Relaxed structures: P63/mmc WSe2(0001) on Pnma SrY2O4(100)

4 cells of WSe2(0001) on 1 of SrY2O4(100), with [11-20] along [010]; the film is strained by +4.0% and +3.2% in the plane and −1.4% along its normal. The learned potential PET-MAD placed the film on the substrate, for up to three pairs of terminations. DFT then relaxed up to 6 Å on each side of the interface, with the rest of the substrate held and the rest of the film rigid, and the same atoms of each slab alone.

The interface (32 O, 32 Se, 8 Sr, 16 W and 16 Y atoms), relaxed in r2SCAN+rVV10:
104
Lattice="3.4038 0 0 0 11.8885 0 0 0 60.48" pbc="T T F"
Sr 2.556 1.918 7.788
O 0.852 3.631 8.026
O 0.85 0.224 8.691
Y 2.552 4.655 9.246
O 2.553 6.804 9.403
Y 2.554 10.604 9.41
O 0.852 9.457 10.027
O 2.553 2.528 10.223
Y 0.852 7.282 10.686
O 0.851 4.969 10.819
Y 0.852 1.358 10.881
O 2.551 11.655 11.296
O 2.553 8.057 12.202
Sr 2.554 4.231 12.568
Sr 0.851 10.018 12.576
O 0.851 2.064 12.965
O 0.851 5.712 13.815
Y 2.553 1.329 14.306
Y 2.553 7.259 14.312
O 2.553 10.966 14.333
O 0.851 8.517 14.935
O 2.553 3.371 15.233
O 0.851 0.922 15.835
Y 0.851 4.63 15.856
Y 0.851 10.559 15.863
O 2.553 6.177 16.353
O 2.553 9.801 17.206
Sr 2.553 1.783 17.614
Sr 0.851 7.727 17.569
O 0.851 3.857 17.977
O 0.851 0.233 18.831
Y 2.553 4.615 19.321
O 2.553 6.867 19.348
Y 2.553 10.574 19.327
O 0.851 9.315 19.951
O 2.553 2.573 20.248
Y 0.851 1.315 20.872
O 0.851 5.022 20.85
Y 0.851 7.273 20.878
O 2.553 11.656 21.368
O 2.553 8.021 22.218
Sr 2.553 4.065 22.596
Sr 0.85 10.171 22.599
O 0.85 2.108 22.998
O 0.85 5.702 23.881
Y 2.552 7.282 24.28
O 2.552 10.931 24.37
Y 2.552 1.348 24.518
O 0.85 8.472 24.951
O 2.552 3.509 25.176
O 0.85 0.871 25.824
Y 0.85 4.658 25.776
Y 0.85 10.609 25.917
O 2.552 6.175 26.443
O 2.551 9.637 27.177
Sr 0.849 7.841 27.341
Se 2.546 1.173 29.933
Se 0.845 4.161 29.948
Se 2.547 7.135 30.027
Se 0.845 10.126 29.953
W 0.845 2.176 31.564
W 2.547 5.133 31.597
W 0.845 8.165 31.616
W 2.547 11.098 31.59
Se 2.546 1.196 33.195
Se 0.845 4.141 33.21
Se 2.547 7.134 33.225
Se 0.845 10.129 33.233
Se 0.844 0.177 36.473
Se 2.546 3.149 36.473
Se 0.844 6.122 36.473
Se 2.546 9.094 36.473
W 0.845 2.156 38.101
W 2.546 5.128 38.101
W 0.845 8.1 38.101
W 2.546 11.072 38.101
Se 0.843 0.178 39.73
Se 2.544 3.15 39.73
Se 0.843 6.122 39.73
Se 2.544 9.094 39.73
Se 0.846 2.146 42.918
Se 2.548 5.118 42.918
Se 0.846 8.09 42.918
Se 2.548 11.062 42.918
W 0.847 0.167 44.545
W 2.548 3.139 44.545
W 0.847 6.111 44.545
W 2.548 9.084 44.545
Se 0.847 2.144 46.172
Se 2.549 5.116 46.172
Se 0.847 8.088 46.172
Se 2.549 11.06 46.172
Se 0.851 0.195 49.511
Se 2.553 3.167 49.511
Se 0.851 6.139 49.511
Se 2.553 9.111 49.511
W 0.85 2.173 51.135
W 2.552 5.145 51.135
W 0.85 8.117 51.135
W 2.552 11.089 51.135
Se 0.851 0.194 52.761
Se 2.553 3.166 52.761
Se 0.851 6.139 52.761
Se 2.553 9.111 52.761

The strained slab of P63/mmc WSe2(0001) alone (32 Se and 16 W atoms), relaxed in r2SCAN+rVV10:
48
Lattice="3.4038 0 0 0 11.8885 0 0 0 35.84" pbc="T T F"
Se 2.541 1.168 6.536
Se 0.839 4.14 6.536
Se 2.541 7.112 6.536
Se 0.839 10.084 6.536
W 0.839 2.161 8.16
W 2.541 5.133 8.16
W 0.839 8.105 8.16
W 2.541 11.078 8.16
Se 2.541 1.167 9.783
Se 0.839 4.14 9.783
Se 2.541 7.112 9.783
Se 0.839 10.084 9.783
Se 0.842 0.163 12.992
Se 2.544 3.135 12.992
Se 0.842 6.107 12.992
Se 2.544 9.079 12.992
W 0.843 2.141 14.621
W 2.545 5.113 14.621
W 0.843 8.085 14.621
W 2.545 11.057 14.621
Se 0.841 0.163 16.249
Se 2.543 3.135 16.249
Se 0.841 6.107 16.249
Se 2.543 9.079 16.249
Se 0.845 2.131 19.437
Se 2.546 5.103 19.437
Se 0.845 8.075 19.437
Se 2.546 11.047 19.437
W 0.845 0.152 21.064
W 2.547 3.125 21.064
W 0.845 6.097 21.064
W 2.547 9.069 21.064
Se 0.845 2.129 22.692
Se 2.547 5.101 22.692
Se 0.845 8.073 22.692
Se 2.547 11.046 22.692
Se 0.849 0.18 26.03
Se 2.551 3.152 26.03
Se 0.849 6.124 26.03
Se 2.551 9.097 26.03
W 0.849 2.158 27.654
W 2.55 5.13 27.654
W 0.849 8.102 27.654
W 2.55 11.074 27.654
Se 0.849 0.18 29.28
Se 2.551 3.152 29.28
Se 0.849 6.124 29.28
Se 2.551 9.096 29.28
